Relaxed structures from a DFT study of these cases:
- Nb on Si's site in NbSi2 (P6222)
- Si vacancy in NbSi2 (P6222)
- Nb vacancy in NbSi2 (P6222)
- interstitial Si in NbSi2 (P6222)
- interstitial Nb in NbSi2 (P6222)
- off-center Si on Nb's site in NbSi2 (P6222)

They can include metastable forms and reference structures, such as a clean host or a free molecule. Learned potentials proposed many of the starting structures, and made any amorphous part.

A periodic cell (Nb82Si162), relaxed in r2SCAN:
244
Lattice="14.3803 0 0 -7.1902 12.4537 0 0 0 19.755" pbc="T T T"
Si 1.191 0.656 1.045
Si 1.322 3.468 1.021
Si 10.77 3.567 0.967
Si -1.262 4.82 1.028
Si 5.937 0.657 1.084
Si 10.713 0.668 1.077
Nb -1.19 2.113 1.119
Nb 3.626 2.076 1.072
Nb 8.367 2.077 1.077
Si 6.041 3.498 1.082
Si 3.565 4.823 1.08
Si 8.285 4.826 1.06
Nb 1.201 6.221 1.089
Nb 5.983 6.241 1.085
Nb 10.769 6.231 1.089
Si -1.148 7.656 1.075
Si 3.66 7.656 1.091
Si 8.43 7.656 1.081
Si -3.657 8.969 1.086
Si 1.141 8.968 1.092
Si 5.935 8.973 1.091
Nb -5.995 10.388 1.092
Nb -1.198 10.378 1.089
Nb 3.6 10.397 1.094
Si -3.526 11.798 1.084
Si 1.248 11.793 1.085
Si 6.055 11.815 1.101
Si 11.483 2.627 3.001
Nb 0.169 4.348 3.083
Si 0.135 1.219 3.183
Nb 9.502 4.172 3.229
Si -2.346 5.406 3.243
Nb 11.993 0.036 3.316
Si 4.801 1.321 3.279
Si 9.478 1.262 3.308
Si 7.158 2.827 3.276
Si 2.45 2.867 3.259
Nb 4.809 4.162 3.282
Si 2.478 5.506 3.291
Si 7.161 5.48 3.281
Si 0 7.049 3.275
Si 4.797 7.003 3.291
Si 9.568 7.022 3.262
Nb -2.4 8.313 3.279
Nb 2.403 8.323 3.288
Nb 7.188 8.32 3.288
Si -4.792 9.631 3.286
Si 0.004 9.635 3.278
Si 4.794 9.638 3.292
Si -2.394 11.123 3.288
Si 2.402 11.126 3.286
Si 7.19 11.13 3.296
Nb -4.778 12.447 3.289
Nb -0.016 12.434 3.279
Nb -1.147 2.839 4.658
Si 10.642 5.165 5.224
Nb -1.205 6.212 5.447
Si 3.685 0.647 5.485
Si 8.395 0.637 5.503
Nb 1.304 2.025 5.486
Nb 5.983 2.074 5.484
Nb 10.654 2.055 5.511
Si 3.551 3.51 5.48
Si 8.291 3.499 5.484
Si 1.196 4.765 5.482
Si 6.031 4.812 5.489
Nb 3.609 6.232 5.498
Nb 8.346 6.25 5.478
Si 1.155 7.637 5.479
Si 5.931 7.644 5.489
Si -3.664 7.699 5.493
Si -1.135 8.97 5.46
Si 3.652 8.961 5.493
Si 8.437 8.968 5.488
Nb -3.593 10.373 5.487
Nb 1.197 10.371 5.485
Nb 6.003 10.375 5.498
Si -6.009 11.766 5.502
Si -1.257 11.79 5.487
Si 3.516 11.795 5.493
Si 13.276 0.516 5.62
Si -2.229 4.036 6.506
Si 1.147 0.643 7.707
Si 10.725 0.589 7.698
Si 5.926 0.651 7.686
Nb 8.347 2.048 7.692
Nb 3.596 2.067 7.682
Si 1.23 3.471 7.681
Si 6.034 3.492 7.681
Si 3.541 4.801 7.688
Si 8.323 4.811 7.692
Nb -3.577 6.207 7.684
Nb 1.247 6.248 7.688
Nb 5.983 6.219 7.689
Si 3.663 7.644 7.692
Si 8.456 7.631 7.692
Si -1.124 7.717 7.651
Si 5.939 8.946 7.69
Si -3.651 8.955 7.696
Si 1.157 8.971 7.683
Nb -1.196 10.377 7.682
Nb 3.592 10.366 7.694
Nb 8.392 10.36 7.695
Si 6.048 11.741 7.744
Si -3.538 11.784 7.691
Si 1.24 11.767 7.698
Nb 13.159 2.03 7.757
Si 10.646 3.138 7.939
Si -1.065 5.257 7.98
Si 0.009 1.291 9.904
Si 4.791 1.313 9.88
Si 9.567 1.284 9.911
Si 2.402 2.822 9.875
Si 7.18 2.836 9.887
Si 12.023 2.818 9.948
Nb 0.018 4.121 9.927
Nb 4.795 4.147 9.881
Nb 9.566 4.167 9.925
Si 2.404 5.452 9.886
Si 7.181 5.471 9.883
Si 0.025 7.016 9.911
Si 4.796 6.98 9.884
Si 9.59 6.986 9.878
Nb -2.392 8.296 9.882
Nb 2.398 8.301 9.885
Nb 7.195 8.296 9.884
Si -4.789 9.612 9.887
Si 0.001 9.626 9.883
Si 4.796 9.607 9.888
Si -2.394 11.13 9.88
Si 2.397 11.122 9.891
Si 7.204 11.118 9.902
Nb -4.789 12.441 9.888
Nb -0.004 12.445 9.887
Nb 4.794 12.442 9.902
Si -2.452 5.466 9.951
Si 3.654 0.654 12.075
Si 8.432 0.651 12.088
Si 13.242 0.652 12.089
Nb 1.202 2.074 12.079
Nb 5.987 2.071 12.076
Nb 10.779 2.07 12.085
Si -1.252 3.498 12.111
Si 3.54 3.488 12.073
Si 8.312 3.485 12.089
Si 1.271 4.812 12.088
Si 6.046 4.809 12.076
Si 10.832 4.795 12.118
Nb -1.194 6.226 12.079
Nb 3.6 6.226 12.076
Nb 8.39 6.224 12.075
Si -3.654 7.644 12.079
Si 1.155 7.646 12.088
Si 5.935 7.643 12.075
Si -1.14 8.96 12.076
Si 3.654 8.959 12.079
Si 8.447 8.958 12.078
Nb -3.592 10.372 12.073
Nb 1.197 10.375 12.08
Nb 5.991 10.376 12.08
Si -6.044 11.791 12.084
Si -1.259 11.791 12.076
Si 3.533 11.788 12.087
Si 1.141 0.658 14.269
Si 5.934 0.655 14.267
Si 10.728 0.653 14.273
Nb -1.198 2.074 14.274
Nb 3.596 2.073 14.266
Nb 8.387 2.074 14.271
Si 1.258 3.491 14.269
Si 6.049 3.492 14.265
Si 10.842 3.483 14.278
Si -1.251 4.814 14.273
Si 3.54 4.808 14.264
Si 8.327 4.812 14.267
Nb -3.596 6.229 14.272
Nb 1.201 6.227 14.27
Nb 5.991 6.227 14.266
Si -1.14 7.646 14.267
Si 3.654 7.643 14.269
Si 8.444 7.644 14.266
Si -3.654 8.962 14.267
Si 1.141 8.962 14.272
Si 5.933 8.96 14.269
Nb -5.992 10.376 14.27
Nb -1.197 10.377 14.267
Nb 3.595 10.375 14.272
Si -3.536 11.793 14.265
Si 1.257 11.791 14.272
Si 6.048 11.791 14.271
Si -2.387 5.473 16.445
Nb 2.399 0.001 16.455
Nb 7.191 0 16.459
Nb 11.986 0.004 16.463
Si -0.002 1.313 16.456
Si 4.797 1.318 16.455
Si 9.586 1.314 16.458
Si 2.402 2.839 16.452
Si 7.186 2.836 16.455
Si 11.984 2.838 16.458
Nb 0.002 4.153 16.457
Nb 4.797 4.154 16.452
Nb 9.583 4.156 16.451
Si 2.404 5.471 16.455
Si 7.19 5.472 16.456
Si 0.006 6.994 16.455
Si 4.798 6.992 16.458
Si 9.585 6.994 16.455
Nb -2.396 8.306 16.457
Nb 2.4 8.307 16.461
Nb 7.191 8.307 16.459
Si -4.792 9.622 16.458
Si 0.001 9.623 16.459
Si 4.797 9.624 16.464
Si -2.396 11.138 16.457
Si 2.398 11.139 16.461
Si 7.187 11.137 16.457
Si 3.659 0.657 18.641
Si 8.447 0.658 18.649
Nb 1.204 2.076 18.63
Nb 5.994 2.078 18.648
Nb 10.781 2.077 18.638
Si -1.255 3.485 18.643
Si 3.546 3.5 18.64
Si 8.324 3.497 18.636
Si 1.262 4.825 18.635
Si 6.047 4.819 18.644
Si 10.84 4.852 18.604
Nb -1.199 6.238 18.637
Nb 3.602 6.237 18.645
Nb 8.386 6.237 18.644
Si 1.146 7.649 18.647
Si -1.143 8.969 18.647
Nb -3.595 10.382 18.648
Si -6.053 11.791 18.637
Si -1.254 11.794 18.648
Si 3.54 11.794 18.648
Si 13.24 0.672 18.661
Si -3.654 7.655 18.651
Si 5.934 7.658 18.65
Si 3.653 8.97 18.659
Si 8.444 8.972 18.651
Nb 1.201 10.378 18.651
Nb 5.991 10.394 18.659

A periodic cell (Nb82Si162), relaxed in r2SCAN:
244
Lattice="14.3803 0 0 -7.1902 12.4537 0 0 0 19.755" pbc="T T T"
Si 2.183 0.402 0.635
Si 5.97 8.628 0.932
Nb -0.056 0.098 1.097
Si 10.761 0.641 1.086
Si 6.013 0.663 1.099
Nb 8.405 2.074 1.098
Nb 3.751 2.172 1.096
Nb -1.32 2.287 1.097
Si 1.255 3.455 1.109
Si 6.099 3.481 1.099
Si 10.784 3.535 1.096
Si 3.533 4.826 1.093
Si 8.339 4.808 1.094
Si -1.263 4.882 1.099
Nb -3.6 6.235 1.097
Nb 1.191 6.212 1.097
Nb 5.974 6.165 1.092
Si -1.143 7.636 1.101
Si 3.609 7.578 1.096
Si 8.474 7.583 1.098
Si -3.614 8.907 1.097
Si 1.126 8.912 1.096
Nb -5.91 10.237 1.097
Nb 3.433 10.291 1.099
Nb -1.136 10.362 1.103
Si 1.244 11.807 1.102
Si -3.267 11.598 1.263
Si 5.751 10.764 1.56
Nb -4.772 12.448 3.243
Nb 11.981 0.004 3.296
Si 4.821 1.316 3.307
Si 9.591 1.32 3.293
Si -0.055 1.455 3.298
Si 2.406 2.822 3.268
Si 7.206 2.829 3.307
Si 11.953 2.875 3.336
Nb -0.01 4.182 3.297
Nb 4.803 4.15 3.293
Nb 9.571 4.169 3.31
Si -2.41 5.491 3.304
Si 2.399 5.456 3.297
Si 7.196 5.465 3.3
Si -0.001 6.977 3.299
Si 4.798 6.958 3.29
Si 9.589 6.973 3.309
Nb -2.381 8.286 3.314
Nb 2.4 8.285 3.299
Nb 7.184 8.329 3.272
Si -4.755 9.59 3.322
Si 0.016 9.604 3.318
Si 2.385 11.156 3.315
Nb 0.01 12.449 3.319
Si 4.708 9.55 3.402
Si -2.312 11.097 3.398
Si 7.34 11.101 3.393
Si 3.654 0.659 5.481
Si 8.453 0.666 5.499
Si 13.251 0.664 5.476
Nb 1.207 2.08 5.484
Nb 5.998 2.075 5.498
Nb 10.783 2.076 5.499
Si -1.259 3.51 5.499
Si 3.539 3.494 5.48
Si 8.331 3.496 5.5
Si 1.26 4.811 5.492
Si 6.05 4.811 5.49
Si 10.835 4.817 5.502
Nb -1.203 6.234 5.499
Nb 3.601 6.228 5.489
Nb 8.388 6.23 5.497
Si -3.651 7.647 5.504
Si 1.138 7.639 5.496
Si 5.942 7.645 5.488
Si 3.615 8.944 5.543
Si -1.135 8.958 5.508
Si 8.446 8.951 5.497
Nb -3.593 10.381 5.508
Nb 1.201 10.378 5.504
Nb 5.998 10.384 5.495
Si -6.003 11.83 5.518
Si -1.23 11.81 5.534
Si 3.548 11.798 5.503
Si 1.139 0.673 7.695
Si 5.936 0.669 7.699
Si 10.732 0.66 7.691
Nb -1.197 2.076 7.678
Nb 3.596 2.078 7.678
Nb 8.393 2.079 7.689
Si 1.255 3.495 7.681
Si 6.051 3.497 7.686
Si 10.843 3.496 7.69
Si -1.257 4.814 7.69
Si 3.538 4.807 7.68
Si 8.331 4.813 7.689
Nb -3.595 6.23 7.693
Nb 1.197 6.225 7.687
Nb 5.993 6.23 7.683
Si -1.141 7.643 7.695
Si 3.656 7.633 7.698
Si 8.448 7.646 7.69
Si -3.654 8.963 7.695
Si 1.14 8.959 7.693
Si 5.936 8.964 7.684
Nb -5.988 10.383 7.683
Nb -1.195 10.379 7.695
Nb 3.598 10.382 7.692
Si -3.532 11.802 7.692
Si 1.261 11.799 7.692
Si 6.055 11.802 7.685
Nb 2.396 0.003 9.879
Nb 7.191 0 9.882
Nb 11.984 -0.001 9.88
Si -0.003 1.321 9.879
Si 4.789 1.32 9.879
Si 9.588 1.317 9.882
Si 2.396 2.834 9.875
Si 7.189 2.836 9.879
Si 11.984 2.834 9.878
Nb 0 4.151 9.877
Nb 4.793 4.152 9.875
Nb 9.587 4.152 9.88
Si -2.397 5.469 9.881
Si 2.398 5.467 9.876
Si 7.19 5.47 9.876
Si 0.002 6.985 9.881
Si 4.797 6.985 9.881
Si 9.586 6.988 9.88
Nb -2.397 8.304 9.882
Nb 2.398 8.301 9.881
Nb 7.19 8.305 9.876
Si -4.794 9.624 9.88
Si 0.002 9.62 9.884
Si 4.796 9.62 9.88
Si -2.399 11.137 9.882
Si 2.397 11.137 9.884
Si 7.19 11.137 9.877
Si 3.651 0.657 12.07
Si 8.447 0.657 12.074
Si 13.238 0.663 12.071
Nb 1.199 2.075 12.07
Nb 5.992 2.074 12.069
Nb 10.785 2.075 12.073
Si -1.256 3.492 12.072
Si 3.537 3.492 12.066
Si 8.33 3.491 12.069
Si 1.255 4.809 12.068
Si 6.048 4.808 12.066
Si 10.843 4.81 12.069
Nb -1.199 6.227 12.07
Nb 3.595 6.227 12.068
Nb 8.387 6.228 12.068
Si -3.655 7.646 12.07
Si 1.14 7.645 12.071
Si 5.935 7.646 12.068
Si -1.142 8.962 12.074
Si 3.652 8.966 12.071
Si 8.443 8.964 12.07
Nb -3.598 10.38 12.074
Nb 1.198 10.379 12.075
Nb 5.99 10.38 12.071
Si -6.05 11.795 12.073
Si -1.257 11.791 12.069
Si 3.538 11.796 12.075
Si 1.132 0.657 14.265
Si 5.942 0.65 14.252
Si 10.726 0.661 14.269
Nb 3.59 2.075 14.258
Nb 8.391 2.075 14.263
Nb 13.181 2.075 14.272
Si 1.252 3.489 14.259
Si 6.052 3.493 14.257
Si 10.84 3.495 14.26
Si -1.259 4.811 14.26
Si 3.532 4.807 14.258
Si 8.332 4.809 14.255
Nb -3.597 6.228 14.257
Nb 1.193 6.225 14.261
Nb 5.99 6.225 14.255
Si -1.143 7.645 14.261
Si 3.643 7.647 14.251
Si 8.445 7.646 14.255
Si -3.655 8.961 14.26
Si 1.136 8.962 14.264
Si 5.926 8.959 14.258
Nb -1.201 10.378 14.267
Nb 3.593 10.378 14.272
Nb 8.382 10.378 14.267
Si -3.541 11.795 14.266
Si 1.258 11.793 14.27
Si 6.038 11.804 14.255
Si 4.827 1.341 16.407
Si 2.389 2.827 16.447
Nb 4.792 4.149 16.446
Si -2.399 5.479 16.448
Si 7.19 5.462 16.442
Si -0.003 6.987 16.45
Si 4.767 6.97 16.416
Si 9.583 6.985 16.446
Nb 7.187 8.303 16.442
Si 7.136 11.114 16.432
Si -0.011 1.31 16.474
Si 9.584 1.314 16.458
Si 7.196 2.834 16.454
Si 11.97 2.846 16.451
Nb 0.001 4.154 16.451
Nb 9.583 4.159 16.451
Si 2.387 5.466 16.451
Nb -2.399 8.305 16.453
Nb 2.394 8.297 16.452
Si -4.784 9.614 16.453
Si -0.002 9.62 16.46
Si 4.792 9.619 16.469
Si -2.402 11.13 16.462
Si 2.395 11.136 16.47
Nb -0.004 12.449 16.461
Nb 4.786 12.449 16.466
Nb -4.801 12.451 16.455
Si 3.755 0.698 18.548
Si -1.276 3.54 18.614
Si 3.526 3.513 18.635
Si 6.056 4.788 18.632
Si 10.83 4.833 18.646
Nb -1.206 6.249 18.64
Nb 3.594 6.216 18.63
Nb 8.395 6.206 18.636
Si -3.643 7.636 18.641
Si 1.137 7.627 18.643
Si 5.926 7.551 18.552
Si 3.64 8.937 18.643
Si 8.453 8.913 18.628
Si -1.14 8.954 18.65
Si -6.094 11.648 18.557
Si 8.456 0.651 18.653
Si 13.148 0.775 18.652
Nb 1.196 2.08 18.654
Nb 6.005 2.064 18.651
Nb 10.763 2.1 18.653
Si 8.338 3.489 18.651
Si 1.252 4.807 18.657
Nb -3.615 10.397 18.678
Nb 1.195 10.37 18.657
Nb 5.986 10.357 18.707
Si -1.235 11.778 18.66
Si 3.543 11.782 18.682

A periodic cell (Nb82Si162), relaxed in r2SCAN:
244
Lattice="14.3803 0 0 -7.1902 12.4537 0 0 0 19.755" pbc="T T T"
Nb 1.135 4.151 0
Si 1.095 0.347 0.958
Si 5.934 0.675 1.097
Si 10.729 0.666 1.097
Nb 13.168 2.025 1.093
Nb 3.591 2.074 1.1
Nb 8.393 2.088 1.103
Si 6.048 3.498 1.097
Si 10.85 3.494 1.092
Si -1.266 4.835 1.123
Si 8.334 4.811 1.099
Si 3.514 4.85 1.13
Nb -3.581 6.221 1.105
Nb 5.98 6.219 1.104
Si 8.442 7.607 1.104
Si -1.148 7.695 1.122
Si 3.667 7.672 1.106
Si 5.932 8.949 1.099
Si -3.661 8.958 1.107
Nb 8.365 10.307 1.107
Nb -1.212 10.41 1.113
Nb 3.596 10.393 1.101
Si 5.993 11.736 1.101
Si -3.528 11.786 1.107
Si 1.259 11.835 1.105
Nb 1.224 6.451 1.16
Si 1.142 9.119 1.186
Si 1.197 2.496 1.735
Nb 2.376 0.016 3.293
Nb 7.186 0.013 3.3
Si 4.798 1.311 3.298
Si 9.586 1.328 3.301
Si 7.193 2.842 3.298
Si 11.989 2.85 3.296
Nb 0.028 4.159 3.295
Nb 4.798 4.163 3.298
Nb 9.596 4.155 3.292
Si -2.393 5.478 3.309
Si 2.387 5.494 3.304
Si 7.198 5.473 3.293
Si -0.022 7.02 3.336
Si 4.797 6.992 3.307
Si 9.591 6.985 3.298
Nb -2.407 8.318 3.307
Nb 2.394 8.315 3.311
Nb 7.19 8.294 3.296
Si -4.795 9.621 3.305
Si 4.79 9.616 3.298
Si -0.031 9.657 3.332
Si 7.187 11.106 3.302
Si -2.413 11.151 3.302
Si 2.39 11.152 3.303
Nb 4.794 12.451 3.299
Si -0.077 1.238 3.421
Si 2.567 2.874 3.514
Si 13.197 0.641 5.546
Si 3.649 0.656 5.501
Si 8.446 0.667 5.493
Nb 1.199 2.065 5.531
Nb 5.996 2.08 5.494
Nb 10.791 2.08 5.49
Si -1.248 3.492 5.493
Si 8.34 3.493 5.488
Si 1.259 4.81 5.5
Si 6.066 4.819 5.494
Si 10.848 4.809 5.495
Nb -1.195 6.226 5.496
Nb 3.596 6.235 5.497
Nb 8.394 6.227 5.49
Si -3.654 7.646 5.495
Si 5.937 7.645 5.492
Si 1.144 7.655 5.503
Si -1.15 8.966 5.505
Si 3.652 8.968 5.498
Si 8.445 8.959 5.493
Nb -3.6 10.383 5.492
Nb 1.192 10.39 5.5
Nb 5.987 10.378 5.497
Si -6.051 11.791 5.495
Si -1.259 11.801 5.497
Si 3.531 11.798 5.494
Si 3.608 3.54 5.584
Si 1.136 0.652 7.696
Si 5.934 0.663 7.686
Si 10.724 0.663 7.688
Nb -1.197 2.08 7.694
Nb 3.597 2.074 7.697
Nb 8.39 2.08 7.685
Si 1.258 3.5 7.692
Si 6.06 3.496 7.69
Si 10.847 3.493 7.686
Si -1.255 4.81 7.687
Si 3.536 4.837 7.715
Si 8.336 4.812 7.684
Nb -3.592 6.229 7.684
Nb 1.2 6.231 7.687
Nb 5.995 6.23 7.686
Si -1.141 7.645 7.688
Si 8.447 7.643 7.684
Si 3.656 7.651 7.687
Si -3.655 8.963 7.686
Si 1.14 8.967 7.688
Si 5.934 8.961 7.686
Nb -1.201 10.382 7.687
Nb 3.595 10.381 7.687
Nb 8.386 10.375 7.687
Si -3.538 11.794 7.689
Si 1.256 11.802 7.687
Si 6.05 11.784 7.702
Nb 7.191 0.002 9.879
Nb 11.982 0 9.879
Si -0.001 1.316 9.88
Si 4.797 1.314 9.88
Si 9.586 1.319 9.879
Si 2.391 2.831 9.872
Si 7.195 2.834 9.88
Si 11.982 2.835 9.881
Nb 0 4.151 9.877
Nb 4.798 4.151 9.877
Nb 9.588 4.151 9.877
Si -2.398 5.467 9.874
Si 2.391 5.472 9.883
Si 7.195 5.468 9.875
Si -0.001 6.987 9.875
Si 4.797 6.988 9.875
Si 9.586 6.983 9.876
Nb -2.399 8.303 9.876
Nb 2.397 8.305 9.876
Nb 7.191 8.301 9.876
Si -4.794 9.617 9.877
Si 0.002 9.624 9.873
Si 4.793 9.619 9.877
Si -2.397 11.137 9.878
Si 2.396 11.139 9.878
Si 7.192 11.132 9.882
Nb -4.793 12.451 9.879
Si 3.536 3.465 12.04
Si 3.656 0.651 12.068
Si 8.447 0.659 12.071
Si 13.24 0.658 12.067
Nb 1.2 2.071 12.068
Nb 5.995 2.073 12.069
Nb 10.788 2.074 12.071
Si -1.255 3.492 12.068
Si 8.336 3.49 12.071
Si 1.258 4.802 12.063
Si 6.06 4.806 12.065
Si 10.847 4.809 12.069
Nb -1.197 6.222 12.061
Nb 3.597 6.228 12.058
Nb 8.39 6.223 12.07
Si -3.656 7.64 12.067
Si 5.934 7.64 12.069
Si 1.136 7.65 12.059
Si -1.14 8.973 12.053
Si 3.652 8.962 12.066
Si 8.447 8.954 12.068
Nb -3.595 10.375 12.068
Nb 1.196 10.381 12.068
Nb 5.989 10.374 12.068
Si -6.051 11.789 12.067
Si -1.256 11.796 12.069
Si 3.535 11.793 12.069
Si 3.608 4.763 14.171
Nb 1.199 6.237 14.224
Si -1.184 7.662 14.209
Si 6.04 11.79 14.25
Si 1.144 0.647 14.252
Si 5.937 0.658 14.262
Si 10.726 0.657 14.259
Nb -1.195 2.077 14.259
Nb 3.596 2.067 14.258
Nb 8.394 2.075 14.265
Si 1.259 3.493 14.255
Si 6.066 3.484 14.261
Si 10.848 3.494 14.26
Si -1.248 4.811 14.262
Si 8.34 4.809 14.267
Nb -3.589 6.223 14.265
Nb 5.996 6.222 14.261
Si 3.649 7.647 14.254
Si 8.446 7.636 14.262
Si -3.659 8.959 14.261
Si 1.139 8.965 14.26
Si 5.931 8.955 14.258
Nb -1.203 10.378 14.258
Nb 3.59 10.373 14.263
Nb 8.382 10.366 14.255
Si -3.538 11.788 14.257
Si 1.255 11.797 14.262
Si 2.567 5.429 16.241
Si -0.077 7.065 16.334
Si -0.022 1.283 16.419
Si 4.797 1.31 16.448
Si 11.988 2.824 16.446
Si 2.395 11.136 16.45
Si 7.159 11.1 16.423
Nb -4.796 12.441 16.444
Nb 4.783 12.438 16.448
Nb 7.19 0.008 16.459
Si 9.591 1.318 16.457
Si 2.387 2.808 16.451
Si 7.198 2.829 16.462
Nb 0.028 4.143 16.46
Nb 4.798 4.14 16.457
Nb 9.596 4.147 16.463
Si -2.391 5.453 16.459
Si 7.193 5.461 16.457
Si 4.798 6.991 16.457
Si 9.586 6.974 16.454
Nb -2.396 8.305 16.456
Nb 2.376 8.286 16.462
Nb 7.186 8.29 16.455
Si -4.8 9.604 16.452
Si -0.003 9.65 16.453
Si 4.778 9.606 16.453
Si -2.4 11.14 16.457
Si 1.197 5.807 18.02
Si 3.667 0.631 18.649
Si 13.233 0.607 18.633
Nb 1.224 1.852 18.595
Nb 10.799 2.082 18.65
Si -1.266 3.467 18.632
Si 3.514 3.452 18.625
Si 3.662 8.97 18.648
Nb 5.978 10.346 18.642
Nb 1.175 10.45 18.648
Si -6.048 11.637 18.569
Si 3.529 11.798 18.648
Si 8.442 0.696 18.651
Nb 5.98 2.083 18.651
Si 8.334 3.491 18.656
Si 6.048 4.805 18.658
Si 10.85 4.809 18.663
Nb 3.591 6.228 18.655
Nb 8.393 6.215 18.652
Nb -1.212 6.277 18.662
Si -3.651 7.636 18.658
Si 5.934 7.627 18.658
Si 8.449 8.921 18.65
Si -1.197 9.02 18.654
Nb -3.594 10.363 18.654
Si -1.258 11.807 18.656
Si 1.095 7.956 18.797
